Relaxed structures from a DFT study of N at the coincidence interface of Ru(0001) with two sheets of graphene

They can include metastable forms and reference structures, such as a clean host or a free molecule. Learned potentials proposed many of the starting structures, and made any amorphous part.

A slab (C64NRu91), relaxed in r2SCAN+rVV10 with the first 45 atoms held:
156
Lattice="9.4387 2.3355 0 -6.7419 7.0064 0 0 0 32.23" pbc="T T F"
C 0.99 0.979 9.718
C 2.339 0.591 9.763
C 3.349 1.564 9.815
C 0.652 2.34 9.763
C 9.419 2.34 9.763
C -0.696 2.728 9.815
C 8.071 2.727 9.815
C 3.01 2.925 9.8
C 1.661 3.314 9.815
C 5.372 3.507 9.839
C 4.023 3.898 9.829
C 7.733 4.089 9.8
C 6.385 4.48 9.829
C 3.686 5.261 9.839
C 6.048 5.844 9.839
C -4.065 6.236 9.815
C 4.7 6.234 9.829
C 4.363 7.597 9.8
C 3.015 7.985 9.815
C 4.696 1.176 9.93
C 7.061 1.758 9.931
C 5.709 2.147 9.916
C -1.033 4.089 9.93
C -2.381 4.481 9.916
C 1.326 4.673 9.931
C 2.339 5.649 9.916
C -2.72 5.847 9.931
C 2.005 7.013 9.93
C -0.021 5.062 10.002
C -1.71 6.819 10.002
C 0.657 7.403 10.002
C -0.358 6.428 10.066
Ru -0.355 1.76 13.117
Ru 2.34 1.753 13.117
Ru 5.035 1.762 13.11
Ru -1.71 4.089 13.11
Ru 1.001 4.087 13.111
Ru 3.694 4.088 13.114
Ru 6.385 4.1 13.114
Ru -5.756 6.429 13.117
Ru -3.065 6.421 13.111
Ru -0.358 6.428 13.096
Ru 2.343 6.426 13.11
Ru 5.028 6.424 13.114
Ru 0.99 8.775 13.111
N 1.095 5.362 4.789
C 1.289 4.599 5.99
C 0.915 6.099 6.009
C 0.245 3.669 6.344
C 2.645 4.263 6.345
C -1.085 4.075 6.397
C 3.632 5.242 6.392
C -1.425 5.452 6.412
C -0.438 6.432 6.378
C 3.291 6.619 6.393
C 1.961 7.026 6.361
C 1.947 1.938 6.516
C 0.591 2.329 6.497
C 2.963 2.917 6.511
C -2.096 3.107 6.505
C -3.785 4.86 6.51
C 4.978 4.858 6.506
C -2.772 5.836 6.516
C 5.991 5.835 6.511
C -5.471 6.613 6.54
C 4.303 7.587 6.498
C -0.756 7.777 6.547
C 1.615 8.365 6.525
C 2.282 0.585 6.553
C 4.639 1.162 6.599
C -0.417 1.356 6.564
C 7.002 1.75 6.553
C 9.366 2.332 6.567
C 4.308 2.526 6.588
C 6.667 3.103 6.575
C 5.316 3.497 6.564
C 7.677 4.082 6.551
C -3.11 7.197 6.563
Ru -0.357 4.872 15.15
Ru -1.705 7.205 15.15
Ru 0.989 7.205 15.15
Ru -1.706 2.537 15.157
Ru 0.993 2.536 15.155
Ru 3.69 2.534 15.157
Ru 6.384 2.536 15.156
Ru 9.079 2.535 15.155
Ru -3.055 4.869 15.156
Ru 2.341 4.87 15.156
Ru 5.036 4.87 15.162
Ru -4.402 7.204 15.155
Ru 3.686 7.204 15.157
Ru -0.358 1.757 17.288
Ru 2.339 1.756 17.288
Ru 5.036 1.754 17.287
Ru -1.706 4.093 17.287
Ru 0.989 4.093 17.286
Ru 3.686 4.091 17.29
Ru 6.384 4.091 17.29
Ru -5.752 6.427 17.288
Ru -3.054 6.427 17.287
Ru -0.358 6.427 17.284
Ru 2.337 6.427 17.287
Ru 5.035 6.428 17.29
Ru 0.989 8.761 17.287
Ru -1.707 2.534 19.422
Ru 0.99 2.534 19.421
Ru 3.687 2.533 19.422
Ru 6.384 2.533 19.422
Ru 9.08 2.534 19.421
Ru -3.055 4.869 19.422
Ru -0.358 4.869 19.422
Ru 2.338 4.869 19.422
Ru 5.035 4.869 19.422
Ru -4.403 7.204 19.421
Ru -1.706 7.204 19.422
Ru 0.99 7.204 19.422
Ru 3.686 7.204 19.422
Ru -0.358 1.756 21.558
Ru 2.338 1.756 21.558
Ru 5.035 1.756 21.558
Ru -1.706 4.092 21.558
Ru 0.99 4.092 21.558
Ru 3.687 4.091 21.558
Ru 6.384 4.092 21.558
Ru -5.752 6.427 21.558
Ru -3.055 6.427 21.558
Ru -0.358 6.427 21.558
Ru 2.338 6.427 21.558
Ru 5.035 6.427 21.558
Ru 0.99 8.763 21.558
Ru -1.705 2.535 23.689
Ru 0.991 2.535 23.689
Ru 3.688 2.535 23.689
Ru 6.385 2.535 23.689
Ru 9.081 2.535 23.689
Ru -3.054 4.87 23.689
Ru -0.357 4.87 23.689
Ru 2.34 4.87 23.689
Ru 5.036 4.87 23.689
Ru -4.402 7.206 23.689
Ru -1.705 7.205 23.689
Ru 0.991 7.206 23.689
Ru 3.688 7.206 23.689
Ru -0.358 1.758 25.733
Ru 2.339 1.757 25.733
Ru 5.036 1.758 25.733
Ru -1.706 4.093 25.733
Ru 0.991 4.093 25.733
Ru 3.687 4.093 25.733
Ru 6.384 4.093 25.733
Ru -5.751 6.428 25.733
Ru -3.054 6.428 25.733
Ru -0.358 6.428 25.733
Ru 2.339 6.428 25.733
Ru 5.036 6.428 25.733
Ru 0.991 8.764 25.733

A slab (C64Ru91), relaxed in r2SCAN+rVV10 with the first 45 atoms held:
155
Lattice="9.4387 2.3355 0 -6.7419 7.0064 0 0 0 32.23" pbc="T T F"
C 0.99 0.979 9.718
C 2.339 0.591 9.763
C 3.349 1.564 9.815
C 0.652 2.34 9.763
C 9.419 2.34 9.763
C -0.696 2.728 9.815
C 8.071 2.727 9.815
C 3.01 2.925 9.8
C 1.661 3.314 9.815
C 5.372 3.507 9.839
C 4.023 3.898 9.829
C 7.733 4.089 9.8
C 6.385 4.48 9.829
C 3.686 5.261 9.839
C 6.048 5.844 9.839
C -4.065 6.236 9.815
C 4.7 6.234 9.829
C 4.363 7.597 9.8
C 3.015 7.985 9.815
C 4.696 1.176 9.93
C 7.061 1.758 9.931
C 5.709 2.147 9.916
C -1.033 4.089 9.93
C -2.381 4.481 9.916
C 1.326 4.673 9.931
C 2.339 5.649 9.916
C -2.72 5.847 9.931
C 2.005 7.013 9.93
C -0.021 5.062 10.002
C -1.71 6.819 10.002
C 0.657 7.403 10.002
C -0.358 6.428 10.066
Ru -0.355 1.76 13.117
Ru 2.34 1.753 13.117
Ru 5.035 1.762 13.11
Ru -1.71 4.089 13.11
Ru 1.001 4.087 13.111
Ru 3.694 4.088 13.114
Ru 6.385 4.1 13.114
Ru -5.756 6.429 13.117
Ru -3.065 6.421 13.111
Ru -0.358 6.428 13.096
Ru 2.343 6.426 13.11
Ru 5.028 6.424 13.114
Ru 0.99 8.775 13.111
C -0.381 1.342 6.473
C 1.979 1.926 6.473
C 0.631 2.315 6.474
C 4.339 2.509 6.494
C 2.99 2.899 6.484
C -2.066 3.093 6.492
C 6.699 3.093 6.494
C 5.35 3.482 6.495
C 0.294 3.677 6.494
C -1.055 4.066 6.503
C 7.71 4.066 6.484
C 2.653 4.261 6.493
C 1.305 4.65 6.503
C -3.752 4.845 6.493
C 5.013 4.845 6.491
C 3.665 5.234 6.494
C -1.392 5.429 6.516
C -2.74 5.818 6.504
C 6.024 5.818 6.494
C 0.968 6.013 6.517
C -0.381 6.402 6.524
C -5.437 6.597 6.473
C 3.327 6.597 6.493
C 1.979 6.986 6.505
C -3.077 7.18 6.495
C -4.426 7.569 6.475
C 4.339 7.57 6.485
C -0.718 7.764 6.518
C -2.066 8.153 6.505
C 1.642 8.348 6.496
C 0.294 8.737 6.505
C 2.653 9.321 6.475
Ru -1.706 2.537 15.158
Ru 0.993 2.536 15.156
Ru 3.69 2.534 15.158
Ru 6.384 2.536 15.157
Ru 9.079 2.535 15.156
Ru -3.055 4.869 15.157
Ru -0.357 4.872 15.151
Ru 2.341 4.87 15.157
Ru 5.036 4.87 15.163
Ru -4.402 7.204 15.156
Ru -1.704 7.204 15.151
Ru 0.989 7.205 15.151
Ru 3.686 7.204 15.158
Ru -0.358 1.757 17.289
Ru 2.339 1.756 17.289
Ru 5.036 1.754 17.287
Ru -1.706 4.093 17.287
Ru 0.989 4.093 17.287
Ru 3.686 4.091 17.29
Ru 6.384 4.091 17.29
Ru -5.752 6.427 17.289
Ru -3.054 6.427 17.287
Ru -0.358 6.427 17.284
Ru 2.337 6.427 17.287
Ru 5.035 6.428 17.29
Ru 0.989 8.761 17.287
Ru -1.707 2.534 19.422
Ru 0.99 2.534 19.421
Ru 3.687 2.533 19.422
Ru 6.384 2.533 19.422
Ru 9.08 2.533 19.421
Ru -3.055 4.869 19.422
Ru -0.358 4.869 19.422
Ru 2.338 4.869 19.422
Ru 5.035 4.869 19.423
Ru -4.403 7.204 19.421
Ru -1.706 7.204 19.422
Ru 0.99 7.204 19.422
Ru 3.686 7.204 19.422
Ru -0.358 1.756 21.559
Ru 2.338 1.756 21.559
Ru 5.035 1.756 21.559
Ru -1.706 4.092 21.559
Ru 0.99 4.091 21.559
Ru 3.687 4.091 21.559
Ru 6.384 4.092 21.559
Ru -5.752 6.427 21.559
Ru -3.055 6.427 21.559
Ru -0.358 6.427 21.559
Ru 2.338 6.427 21.559
Ru 5.035 6.427 21.559
Ru 0.99 8.762 21.559
Ru -1.705 2.535 23.69
Ru 0.991 2.535 23.689
Ru 3.688 2.535 23.689
Ru 6.385 2.534 23.69
Ru 9.082 2.535 23.689
Ru -3.054 4.87 23.689
Ru -0.357 4.87 23.69
Ru 2.339 4.87 23.689
Ru 5.036 4.87 23.689
Ru -4.402 7.205 23.69
Ru -1.705 7.205 23.689
Ru 0.991 7.205 23.69
Ru 3.688 7.206 23.689
Ru -0.357 1.757 25.734
Ru 2.339 1.758 25.734
Ru 5.035 1.757 25.734
Ru -1.706 4.093 25.734
Ru 0.991 4.092 25.734
Ru 3.687 4.092 25.734
Ru 6.384 4.093 25.734
Ru -5.752 6.428 25.734
Ru -3.054 6.428 25.734
Ru -0.358 6.428 25.734
Ru 2.339 6.429 25.734
Ru 5.036 6.429 25.734
Ru 0.991 8.764 25.734
